Relaxed structures from a DFT study of interstitial H near the interface of amorphous HfO2 on amorphous Al2O3

They can include metastable forms and reference structures, such as a clean host or a free molecule. Learned potentials proposed many of the starting structures, and made any amorphous part.

A periodic cell (Al52HHf40O158, charge +1), relaxed in HSE06:
251
Lattice="11 0 0 0 11 0 0 0 23.3476" pbc="T T T"
Al 3.301 7.129 0.075
O 0.767 4.5 0.16
Hf 0.048 6.532 0.26
Hf 1.171 9.489 0.356
O 2.404 0.157 0.454
Hf 4.695 2.253 0.457
O 9.672 3.05 0.52
O 3.768 5.423 0.536
O 7.171 7.256 0.572
Hf 8.152 1.831 0.801
Hf 4.524 9.97 1.03
O 10.065 8.22 1.15
Hf 8.077 8.931 1.083
O 1.747 7.593 1.169
O 4.431 7.786 1.372
O 8.586 10.976 1.448
O 7.441 4.962 1.587
O 1.006 1.937 1.693
O 6.324 9.793 1.818
Hf 5.331 5.768 1.898
O 4.38 1.069 1.988
O 5.037 3.699 1.967
O 10.163 5.612 1.996
Hf 0.071 3.766 2.173
O 0.83 9.898 2.324
O 7.02 1.728 2.584
O 3.366 9.898 2.64
Hf 2.334 0.712 2.768
O 1.616 4.418 3.088
Hf 2.88 7.956 3.1
Hf 10.629 8.383 3.164
O 8.448 9.032 3.164
Hf 8.421 5.253 3.331
O 3.877 6.231 3.339
Hf 7.395 10.884 3.384
O 9.54 3.479 3.541
O 6.591 6.447 3.492
Hf 5.303 2.606 3.694
O 1.136 7.227 3.704
O 3.486 1.808 4.13
O 9.41 6.955 4.172
O 7.091 3.94 4.331
O 8.978 0.567 4.472
O 1.269 0.843 4.456
O 4.53 4.206 4.627
Hf 2.62 5.106 4.651
Hf 7.462 7.914 4.738
O 6.362 9.731 4.72
O 3.234 8.501 4.961
O 10.751 9.167 4.995
O 6.476 1.529 5.142
Hf 8.399 2.504 5.071
Hf 10.768 0.112 5.502
O 1.899 3.479 5.592
Hf 5.721 5.538 5.664
O 7.75 6.02 5.741
O 5.767 7.566 5.871
O 1.334 6.036 6.048
Hf 4.65 9.265 6.033
O 4.188 0.246 6.079
Hf 2.637 1.605 6.116
O 10.063 5.082 6.144
Hf 10.532 7.168 6.086
O 10.279 2.073 6.197
O 8.568 8.592 6.224
O 3.815 5.84 6.479
O 1.412 0.011 6.836
O 8.103 3.167 6.921
O 4.349 2.794 7
Hf 0.636 4.113 7.037
Hf 5.651 1.219 7.208
O 0.914 8.195 7.315
O 9.898 10.615 7.412
O 7.728 0.81 7.52
O 6.282 4.998 7.534
Hf 8.432 5.105 7.494
Hf 7.928 9.822 7.589
Hf 2.548 6.947 7.662
O 5.887 10.098 7.68
O 1.603 2.41 7.845
O 3.706 8.68 7.841
O 9.587 6.923 7.858
Hf 9.42 1.792 8.102
O 10.065 3.801 8.428
O 1.515 5.317 8.404
Hf 0.637 9.927 8.369
Hf 4.875 4.021 8.627
O 3.873 0.77 8.657
O 5.994 2.349 8.933
O 4.125 5.882 9.316
O 10.984 0.8 9.374
O 8.385 9.232 9.38
Hf 4.285 9.913 9.425
O 8.379 5.48 9.541
Hf 2.222 1.637 9.614
O 3.185 3.496 9.695
O 2.122 10.332 9.74
O 2.223 7.297 9.912
Hf 9.415 7.33 9.87
O 10.988 8.677 9.918
O 8.873 2.183 10.009
O 5.79 8.454 10.021
Hf 2.2 5.229 10.295
O 5.854 10.94 10.418
Hf 9.582 4.064 10.534
O 0.771 3.821 10.568
O 5.618 3.978 10.794
Hf 5.597 1.888 10.88
Hf 4.545 7.129 10.87
O 10.496 6.059 11.026
Hf 7.244 9.604 11.076
O 3.718 1.466 11.247
O 3.629 8.94 11.225
Hf 10.186 0.854 11.3
Hf 1.518 8.884 11.339
O 8.365 7.87 11.504
O 1.28 1.462 11.575
O 8.24 0.275 11.77
O 3.206 5.97 12.014
O 6.138 6.487 12.029
O 10.166 2.705 12.128
O 8.242 4.436 12.058
Al 6.512 4.745 12.059
O 10.987 10.122 12.099
Al 0.866 3.188 12.222
Al 2.728 1.223 12.723
O 6.461 2.073 12.704
Al 10.731 6.287 12.775
O 1.105 7.46 12.825
Al 7.473 7.324 12.978
O 6.817 9.087 13.004
O 0.63 4.79 13.103
O 2.128 10.468 13.218
Al 8.111 1.324 13.33
O 2.245 2.937 13.333
O 9.055 6.342 13.58
Al 2.727 6.643 13.62
O 4.214 0.68 13.693
O 9.809 0.722 13.683
O 6.569 4.595 13.855
Al 0.335 10.67 13.855
Al 8.359 4.54 13.969
O 3.535 8.218 14.009
Al 5.623 1.553 14.2
O 8.623 2.807 14.295
Al 3.559 10.036 14.278
O 7.009 0.469 14.529
O 4.357 5.883 14.498
Al 1.512 4.134 14.643
O 6.739 7.311 14.749
Al 6.827 9.703 14.668
O 0.871 1.225 14.822
Al 10.218 2.123 14.888
Al 4.884 7.543 15.023
Al 5.369 4.619 15.122
O 1.927 5.889 15.062
O 10.832 9.649 15.217
O 10.837 3.814 15.341
O 5.17 9.521 15.313
O 5.225 2.812 15.389
O 8.231 9.17 15.606
O 8.423 5.199 15.799
O 3.047 10.807 15.811
Al 2.216 1.4 15.927
O 2.438 3.257 15.917
Al 8.213 7.291 15.868
O 9.985 7.079 16.207
O 9.664 1.211 16.306
Al 9.339 10.413 16.316
Al 10.251 5.185 16.425
Al 0.058 8.457 16.505
O 4.303 7.375 16.692
Al 2.283 6.306 16.793
O 5.837 4.878 16.881
Al 4.37 10.319 16.994
Al 5.505 2.425 17.152
O 1.636 7.968 17.183
O 5.273 0.759 17.336
Al 7.624 4.668 17.323
O 0.738 5.527 17.336
O 7.252 2.857 17.36
Al 8.517 1.655 17.533
O 7.366 7.151 17.477
O 2.383 1.632 17.635
O 10.334 9.687 17.627
O 8.019 10.979 17.575
Al 2.498 3.469 17.71
Al 5.626 7.62 17.81
O 9.614 4.391 17.942
O 3.192 5.21 17.864
O 5.544 9.345 18.04
O 3.011 10.132 18.301
O 4.357 3.171 18.394
Al 4.881 4.981 18.439
Al 2.134 8.694 18.724
Al 6.923 10.229 18.679
O 1.197 3.597 18.944
Al 0.15 5.09 19.013
Al 2.505 0.637 19.053
O 9.137 2.045 19.108
O 7.634 5.12 19.065
O 5.312 6.573 19.167
Al 8.054 6.954 19.241
Al 10.649 10.381 19.22
O 0.759 0.707 19.482
O 9.779 6.83 19.503
O 7.738 8.854 19.47
Al 8.836 3.827 19.567
O 0.679 9.025 19.692
O 1.145 6.266 19.961
O 3.068 7.933 19.981
O 6.727 0.417 20.061
O 2.71 1.947 20.249
Al 0.93 2.385 20.198
O 5.346 4.41 20.248
Al 3.962 3.176 20.348
O 9.439 10.789 20.4
Al 8.279 1.286 20.509
O 10.307 4.152 20.541
Al 0.033 7.561 20.462
O 7.835 3.033 20.831
Al 2.703 6.283 20.788
O 3.692 10.651 20.778
Al 5.766 6.061 20.949
O 7.286 6.982 20.949
O 2.987 4.501 21.117
Al 4.044 8.739 21.228
Al 7.302 8.708 21.168
Al 5.399 0.292 21.285
O 5.067 2.193 21.373
O 5.695 9.379 21.391
H 3.122 0.037 21.455
Al 6.379 3.468 21.616
O 4.365 6.936 21.722
O 0.491 2.403 21.93
Al 9.52 10.646 22.148
O 0.084 8.062 22.173
O 8.448 1.022 22.294
Al 10.379 3.858 22.375
O 6.439 5.082 22.36
O 1.967 6.331 22.434
O 8.38 9.317 22.425
O 9.453 5.51 22.715
O 3.173 8.932 22.82
Al 2.519 4.546 22.899
O 0.057 10.936 22.889
O 5.205 0.344 23.039
O 2.844 2.784 23.225
Al 1.335 1.563 23.307
O 6.597 2.712 23.274
Al 7.784 5.703 23.335

A periodic cell (Al52HHf40O158, charge +1), relaxed in HSE06:
251
Lattice="11 0 0 0 11 0 0 0 23.3476" pbc="T T T"
O 0.793 4.543 0.096
Hf 10.963 6.581 0.188
Hf 4.821 2.32 0.459
O 3.856 5.556 0.539
Hf 1.264 9.691 0.54
O 9.774 2.963 0.552
O 6.911 7.182 0.647
Hf 8.204 1.77 0.772
Hf 4.596 10.059 0.932
Hf 7.949 8.873 1.147
O 9.736 7.952 1.219
O 1.349 7.778 1.313
O 4.374 7.888 1.369
O 8.468 10.907 1.459
O 1.249 1.911 1.602
O 7.476 4.968 1.613
O 4.269 0.998 1.832
Hf 5.417 5.861 1.905
O 5.095 3.737 1.976
O 6.209 9.768 1.999
O 2.877 9.995 2.018
O 10.229 5.551 2.058
Hf 0.099 3.765 2.157
O 0.467 10.038 2.364
O 6.965 1.723 2.529
Hf 2.416 0.863 2.894
Hf 2.914 8.021 2.989
O 1.676 4.372 3.074
Hf 10.704 8.281 3.057
O 8.427 9.052 3.203
Hf 8.489 5.256 3.325
O 3.918 6.336 3.341
Hf 7.428 10.926 3.432
O 9.6 3.449 3.529
O 6.656 6.478 3.516
Hf 5.448 2.759 3.765
O 1.313 7.206 3.812
O 3.644 1.864 4.135
O 9.442 6.952 4.174
O 7.179 3.966 4.35
O 9.048 0.612 4.465
O 1.331 0.968 4.528
O 3.469 9.085 4.513
O 4.566 4.327 4.64
Hf 2.596 5.223 4.62
Hf 7.509 7.952 4.761
O 10.803 9.117 4.935
O 6.53 9.835 4.92
O 6.569 1.582 5.148
Hf 8.511 2.537 5.117
Hf 10.825 0.053 5.473
O 1.983 3.55 5.616
Hf 5.699 5.643 5.717
O 7.728 6.098 5.825
O 5.747 7.659 5.82
Hf 4.68 9.372 6.024
O 4.247 0.349 6.119
O 10.012 5.026 6.093
O 1.277 6.023 6.086
Hf 10.511 7.184 6.076
Hf 2.682 1.682 6.194
O 10.327 2.085 6.216
O 8.661 8.552 6.258
O 3.766 6.055 6.388
O 1.451 0.011 6.832
O 4.406 2.853 7.043
O 8.097 3.161 6.967
Hf 0.625 4.128 7.013
Hf 5.721 1.277 7.229
O 0.915 8.219 7.302
O 9.931 10.611 7.366
O 7.776 0.811 7.537
Hf 8.424 5.104 7.506
Hf 7.934 9.827 7.547
O 6.248 5.038 7.561
Hf 2.504 6.968 7.709
O 5.891 10.146 7.707
O 3.668 8.738 7.764
O 1.616 2.425 7.856
O 9.651 6.857 7.874
Hf 9.469 1.788 8.116
O 10.083 3.804 8.437
O 1.518 5.302 8.414
Hf 0.653 9.946 8.374
O 3.871 0.809 8.688
Hf 4.924 4.021 8.718
O 6.04 2.333 8.986
O 4.128 5.887 9.318
O 8.379 9.216 9.335
O 10.992 0.791 9.379
Hf 4.273 9.925 9.407
O 8.375 5.471 9.551
Hf 2.217 1.658 9.654
O 3.197 3.505 9.709
O 2.129 10.343 9.749
O 2.233 7.305 9.904
Hf 9.439 7.32 9.861
O 10.998 8.677 9.913
O 8.902 2.171 10.017
O 5.774 8.447 9.99
Hf 2.191 5.216 10.302
O 5.82 10.918 10.449
Hf 9.589 4.053 10.537
O 0.797 3.77 10.569
O 5.608 3.958 10.819
Hf 5.583 1.854 10.92
Hf 4.535 7.138 10.876
O 10.523 6.035 11.013
Hf 7.241 9.585 11.05
O 3.627 8.947 11.222
Hf 10.176 0.852 11.322
O 3.695 1.485 11.281
Hf 1.516 8.89 11.362
O 8.372 7.86 11.481
O 1.268 1.435 11.607
O 8.224 0.262 11.757
O 8.234 4.412 12.05
O 3.202 5.954 12.003
O 6.14 6.481 12.013
O 10.167 2.71 12.14
Al 6.508 4.742 12.064
O 10.973 10.104 12.1
Al 0.87 3.172 12.241
O 6.444 2.039 12.728
Al 2.716 1.195 12.76
Al 10.736 6.262 12.773
O 1.101 7.441 12.822
Al 7.482 7.312 12.96
O 6.825 9.071 12.979
O 0.651 4.777 13.101
O 2.111 10.43 13.221
Al 8.089 1.29 13.339
O 2.231 2.9 13.372
O 9.052 6.316 13.554
Al 2.717 6.59 13.623
O 4.212 0.625 13.687
O 9.807 0.711 13.659
O 6.561 4.57 13.847
Al 0.321 10.643 13.866
Al 8.35 4.508 13.961
O 3.517 8.175 13.994
Al 5.606 1.502 14.223
O 8.602 2.773 14.294
Al 3.55 9.992 14.282
O 7.001 0.425 14.533
O 4.351 5.842 14.473
Al 1.507 4.073 14.678
O 6.728 7.294 14.719
Al 6.809 9.656 14.659
O 0.851 1.174 14.868
Al 10.202 2.092 14.889
Al 4.868 7.505 15.008
Al 5.358 4.58 15.113
O 1.931 5.824 15.072
O 10.796 9.611 15.203
O 10.81 3.785 15.318
O 5.15 9.474 15.295
O 5.206 2.777 15.391
O 8.21 9.138 15.607
O 8.396 5.171 15.775
O 3.025 10.765 15.808
Al 8.189 7.261 15.856
Al 2.16 1.319 16.039
O 2.377 3.169 15.985
O 9.958 7.046 16.177
O 9.634 1.177 16.297
Al 9.311 10.38 16.326
Al 10.216 5.151 16.408
Al 0.026 8.422 16.489
O 4.285 7.322 16.672
Al 2.243 6.245 16.802
O 5.826 4.841 16.862
Al 4.319 10.289 17.012
Al 5.483 2.384 17.16
O 1.601 7.915 17.153
O 5.266 0.713 17.322
Al 7.613 4.609 17.303
O 0.688 5.494 17.331
O 7.232 2.805 17.371
O 7.329 7.127 17.448
Al 8.511 1.62 17.543
O 10.338 9.675 17.622
O 8.005 10.945 17.581
O 2.42 1.539 17.753
Al 2.501 3.381 17.77
Al 5.598 7.599 17.787
O 9.552 4.309 17.892
O 3.159 5.161 17.88
O 5.506 9.316 18.03
O 2.959 10.078 18.268
O 4.361 3.145 18.399
Al 4.866 4.954 18.415
Al 2.072 8.666 18.682
Al 6.878 10.214 18.668
O 1.122 3.551 18.92
Al 0.097 5.056 18.998
O 7.594 5.077 19.041
O 9.167 1.989 19.115
O 5.298 6.552 19.141
Al 8.002 6.91 19.198
Al 10.656 10.35 19.236
Al 2.63 0.541 19.256
O 9.74 6.732 19.324
Al 8.805 3.786 19.542
O 7.67 8.81 19.456
O 0.811 0.619 19.582
O 0.623 8.944 19.674
O 3.023 7.946 19.95
O 6.699 0.422 20.039
O 1.102 6.221 19.967
Al 0.918 2.326 20.159
O 5.337 4.405 20.231
O 2.688 2.039 20.3
Al 3.933 3.243 20.414
Al 10.916 7.474 20.353
O 9.385 10.693 20.378
Al 8.276 1.231 20.501
O 10.234 4.185 20.532
O 3.696 10.723 20.652
O 7.815 2.979 20.796
Al 2.655 6.361 20.777
Al 5.741 6.057 20.912
O 7.285 6.937 20.943
O 2.99 4.62 21.143
Al 7.214 8.668 21.148
Al 3.966 8.922 21.103
Al 5.325 0.314 21.222
O 5.038 2.251 21.444
O 5.647 9.394 21.388
Al 6.391 3.474 21.586
O 4.395 7.008 21.655
O 0.482 2.443 21.898
O 10.721 7.814 22.035
H 2.758 0.184 22.11
Al 9.416 10.477 22.123
O 8.482 0.968 22.281
Al 10.348 3.864 22.359
O 6.38 5.071 22.351
O 2.023 6.514 22.501
O 8.2 9.252 22.481
O 9.364 5.404 22.785
O 3.21 8.997 22.795
Al 2.572 4.738 22.924
O 10.888 10.581 22.93
O 2.402 0.388 23.008
O 5.369 0.383 23.008
Al 1.578 1.951 23.188
O 3.007 3.022 23.24
O 6.708 2.751 23.261
Al 7.71 5.692 23.338
Al 3.539 7.22 23.254

A periodic cell (Al52HHf40O158, net moment 1 μB), relaxed in HSE06:
251
Lattice="11 0 0 0 11 0 0 0 23.3476" pbc="T T T"
Al 7.739 5.697 0.006
Al 3.335 7.272 0.01
O 0.772 4.578 0.093
Hf 0.004 6.66 0.153
Hf 4.763 2.294 0.429
O 9.734 3.007 0.532
O 3.749 5.578 0.551
O 7.093 7.237 0.64
Hf 1.403 9.822 0.563
Hf 8.186 1.803 0.776
Hf 4.682 10.011 0.923
Hf 8.079 8.912 1.142
O 1.694 7.747 1.168
O 9.971 8.131 1.226
O 4.472 7.837 1.356
O 8.537 10.963 1.497
O 1.178 1.999 1.587
O 7.422 4.96 1.609
O 4.211 0.985 1.78
Hf 5.365 5.851 1.865
O 5.03 3.722 1.953
O 10.153 5.594 2.023
O 6.319 9.76 1.961
Hf 0.069 3.812 2.136
O 3.095 9.898 2.123
O 6.935 1.716 2.536
O 0.697 10.033 2.57
Hf 2.273 0.729 2.798
Hf 2.928 7.998 2.977
O 1.623 4.43 3.079
Hf 10.699 8.36 3.166
O 8.485 9.064 3.225
Hf 8.454 5.271 3.308
O 3.927 6.298 3.342
Hf 7.425 10.931 3.421
O 9.562 3.474 3.524
O 6.634 6.485 3.503
Hf 5.356 2.711 3.727
O 1.264 7.215 3.743
O 3.599 1.782 4.102
O 9.438 6.957 4.202
O 7.129 3.975 4.348
O 9.024 0.627 4.476
O 1.277 1.007 4.52
O 4.526 4.28 4.64
Hf 2.585 5.212 4.615
O 3.374 8.942 4.642
Hf 7.494 7.947 4.753
O 6.473 9.813 4.854
O 10.774 9.131 5.041
Hf 8.455 2.554 5.103
O 6.53 1.583 5.151
Hf 10.802 0.097 5.481
O 1.962 3.551 5.604
Hf 5.701 5.613 5.671
O 7.728 6.083 5.807
O 5.746 7.633 5.827
Hf 4.668 9.341 6.018
O 4.221 0.322 6.134
Hf 2.658 1.658 6.107
O 10.019 5.047 6.133
O 1.282 6.043 6.074
Hf 10.498 7.179 6.107
O 10.305 2.101 6.222
O 8.605 8.563 6.274
O 3.776 6.011 6.4
O 1.437 0.014 6.825
O 4.39 2.846 7.029
O 8.088 3.173 6.962
Hf 0.626 4.119 7.016
Hf 5.695 1.272 7.214
O 0.913 8.205 7.333
O 9.914 10.63 7.393
O 7.754 0.821 7.529
O 6.242 5.038 7.541
Hf 8.409 5.111 7.508
Hf 7.926 9.836 7.577
Hf 2.52 6.958 7.698
O 5.887 10.139 7.714
O 1.619 2.417 7.837
O 3.675 8.72 7.788
O 9.614 6.884 7.89
Hf 9.447 1.794 8.111
O 10.074 3.804 8.444
O 1.51 5.306 8.412
Hf 0.649 9.947 8.363
O 3.89 0.811 8.716
Hf 4.906 4.024 8.678
O 6.032 2.35 8.968
O 4.116 5.893 9.304
O 10.993 0.804 9.38
O 8.383 9.232 9.365
Hf 4.279 9.926 9.405
Hf 2.214 1.658 9.632
O 8.366 5.475 9.557
O 3.191 3.508 9.702
O 2.126 10.342 9.74
O 2.23 7.301 9.922
Hf 9.431 7.329 9.876
O 10.993 8.682 9.919
O 8.89 2.171 10.019
O 5.779 8.45 10.001
Hf 2.187 5.218 10.3
Hf 9.584 4.054 10.532
O 5.825 10.926 10.459
O 0.79 3.778 10.567
O 5.598 3.973 10.807
Hf 5.567 1.871 10.899
Hf 4.527 7.139 10.866
O 10.519 6.039 11.014
Hf 7.237 9.593 11.065
O 3.627 8.951 11.221
Hf 10.178 0.854 11.313
O 3.687 1.496 11.281
Hf 1.514 8.892 11.354
O 8.368 7.865 11.497
O 1.264 1.441 11.601
O 8.229 0.264 11.764
O 8.227 4.413 12.044
O 3.207 5.951 12.006
O 6.134 6.489 12.012
O 10.162 2.711 12.137
Al 6.503 4.749 12.051
O 10.97 10.108 12.102
Al 0.865 3.174 12.235
O 6.436 2.046 12.711
Al 2.711 1.201 12.754
Al 10.737 6.265 12.771
O 1.103 7.444 12.821
Al 7.473 7.314 12.968
O 6.819 9.077 12.992
O 0.651 4.779 13.094
O 2.109 10.437 13.214
Al 8.086 1.301 13.329
O 2.225 2.903 13.369
O 9.055 6.313 13.549
Al 2.724 6.598 13.622
O 4.207 0.635 13.688
O 9.802 0.716 13.665
O 6.558 4.584 13.837
Al 0.318 10.649 13.864
Al 8.346 4.515 13.95
O 3.519 8.186 13.994
Al 5.601 1.519 14.214
O 8.595 2.781 14.289
Al 3.545 10.001 14.276
O 6.997 0.443 14.527
O 4.353 5.862 14.481
Al 1.503 4.075 14.673
O 6.73 7.295 14.725
Al 6.809 9.678 14.663
O 0.848 1.177 14.869
Al 10.196 2.095 14.887
Al 4.871 7.524 15.015
Al 5.364 4.601 15.11
O 1.932 5.826 15.062
O 10.795 9.616 15.202
O 10.803 3.789 15.301
O 5.153 9.485 15.295
O 5.201 2.803 15.372
O 8.208 9.152 15.609
O 8.388 5.179 15.767
O 3.014 10.759 15.799
Al 8.181 7.274 15.867
Al 2.165 1.319 16.034
O 2.372 3.172 15.981
O 9.952 7.052 16.171
O 9.632 1.188 16.301
Al 9.313 10.391 16.329
Al 10.202 5.149 16.395
Al 0.023 8.426 16.489
O 4.295 7.356 16.68
Al 2.225 6.237 16.799
O 5.83 4.85 16.86
Al 4.329 10.291 17
Al 5.475 2.402 17.142
O 1.595 7.908 17.147
O 5.242 0.737 17.262
Al 7.618 4.595 17.293
O 0.681 5.471 17.304
O 7.225 2.802 17.352
O 7.322 7.154 17.456
Al 8.509 1.629 17.551
O 10.342 9.684 17.621
O 8.011 10.951 17.587
O 2.44 1.543 17.745
Al 2.507 3.384 17.767
Al 5.595 7.624 17.805
O 9.538 4.291 17.866
O 3.167 5.165 17.862
O 5.535 9.345 18.042
O 2.963 10.075 18.243
O 4.375 3.162 18.403
Al 4.878 4.97 18.424
Al 2.083 8.663 18.676
Al 6.925 10.199 18.702
O 1.119 3.543 18.91
Al 0.097 5.051 18.979
O 7.586 5.076 19.02
O 9.154 2.013 19.122
Al 2.662 0.536 19.243
O 5.29 6.568 19.153
Al 8.001 6.902 19.197
Al 10.675 10.354 19.238
O 9.743 6.711 19.251
Al 8.8 3.806 19.547
O 7.73 8.811 19.478
O 0.84 0.615 19.572
O 0.628 8.939 19.662
O 1.131 6.242 19.88
O 3.048 7.966 19.936
O 6.729 0.432 20.04
Al 0.945 2.319 20.157
O 2.709 2.038 20.28
O 5.346 4.429 20.254
Al 10.909 7.452 20.293
Al 3.946 3.249 20.412
O 9.424 10.736 20.388
Al 8.288 1.259 20.522
O 10.229 4.235 20.515
O 3.747 10.715 20.613
Al 2.668 6.375 20.746
O 7.82 3.012 20.82
O 7.278 6.932 20.933
Al 5.708 6.088 20.959
O 2.983 4.625 21.106
Al 4.007 8.896 21.123
Al 5.354 0.308 21.219
Al 7.27 8.661 21.175
O 5.049 2.253 21.429
O 5.694 9.381 21.38
Al 6.387 3.499 21.615
O 4.344 7.017 21.691
O 0.466 2.471 21.877
O 10.599 7.746 21.949
H 2.806 0.242 21.998
Al 9.48 10.527 22.135
O 8.502 0.993 22.293
Al 10.342 3.908 22.352
O 6.36 5.105 22.395
O 1.952 6.509 22.403
O 8.26 9.3 22.479
O 9.376 5.432 22.781
O 3.27 9.053 22.8
O 2.449 0.446 22.895
Al 2.536 4.742 22.886
O 5.41 0.381 22.998
O 10.926 10.628 22.99
Al 1.541 1.942 23.186
O 2.97 3.032 23.2
O 6.673 2.76 23.272
